Relaxed point defects in Rb2CdZnH2Te2 (P21/m)

Each is one defect in a periodic cell, named by the atoms that it adds and removes. Nearby atoms may have rearranged, and its site needn't be the most stable one. Unless it was free, the lattice is the bulk crystal's, which may come from another functional.

One Zn vacancy (Cd8H16Rb16Te16Zn7), relaxed in r2SCAN+rVV10:
63
Lattice="-7.0566 0 -10.4595 10.7648 -8.8271 0.091 0 -17.6542 0" pbc="T T T"
Cd -6.046 -16.557 -9.569
Cd -6.046 -12.131 -9.569
Cd -6.15 -7.705 -9.563
Cd -6.15 -3.329 -9.563
Te -3.411 -7.681 -9.132
Te -3.411 -3.352 -9.132
Rb 0.153 -16.716 -8.884
Te -3.366 -16.526 -8.946
Te -3.366 -12.162 -8.946
Rb 0.153 -11.972 -8.884
Rb 0.128 -20.988 -8.742
Rb 0.128 -7.7 -8.742
Te 3.197 -18.768 -8.357
Te 3.197 -9.92 -8.357
Te 3.222 -23.171 -8.326
Te 3.133 -14.344 -8.308
Zn -2.892 -18.79 -7.638
Zn -2.892 -9.898 -7.638
Zn -2.872 -5.517 -7.62
H -1.227 -14.344 -7.444
H -1.281 -18.837 -7.317
H -1.281 -9.851 -7.317
H -1.267 -5.517 -7.319
H -0.526 -14.344 -7.168
H -3.838 -9.839 -6.317
H -3.825 -5.517 -6.317
H -3.838 -1.194 -6.317
Rb 5.22 -20.85 -5.955
Rb 5.22 -7.838 -5.955
Rb 5.276 -16.509 -5.925
Rb 5.276 -12.179 -5.925
Rb -1.687 -9.911 -4.423
Rb -1.671 -5.517 -4.392
Rb -1.687 -1.123 -4.423
Rb -1.629 -14.344 -4.341
H 7.422 -25.291 -4.084
H 7.422 -21.051 -4.084
H 7.448 -16.527 -3.982
H 7.448 -12.161 -3.982
H 4.876 -20.996 -3.047
H 4.873 -16.542 -2.968
H 4.873 -12.146 -2.968
H 4.876 -7.692 -3.047
Zn 6.478 -21.011 -2.758
Zn 6.478 -7.677 -2.758
Zn 6.476 -16.544 -2.698
Zn 6.476 -12.144 -2.698
Te 0.445 -16.53 -2.013
Te 0.445 -12.158 -2.013
Te 0.411 -7.729 -2.003
Te 0.411 -3.305 -2.003
Rb 3.464 -5.517 -1.607
Rb 3.485 -18.72 -1.477
Rb 3.485 -9.968 -1.477
Rb 3.502 -14.344 -1.424
Te 7.028 -18.815 -1.282
Te 7.028 -9.873 -1.282
Te 7.027 -23.171 -1.225
Te 7.017 -14.344 -1.183
Cd 9.769 -18.791 -0.784
Cd 9.758 -14.344 -0.757
Cd 9.769 -9.897 -0.784
Cd 9.774 -23.171 -0.724
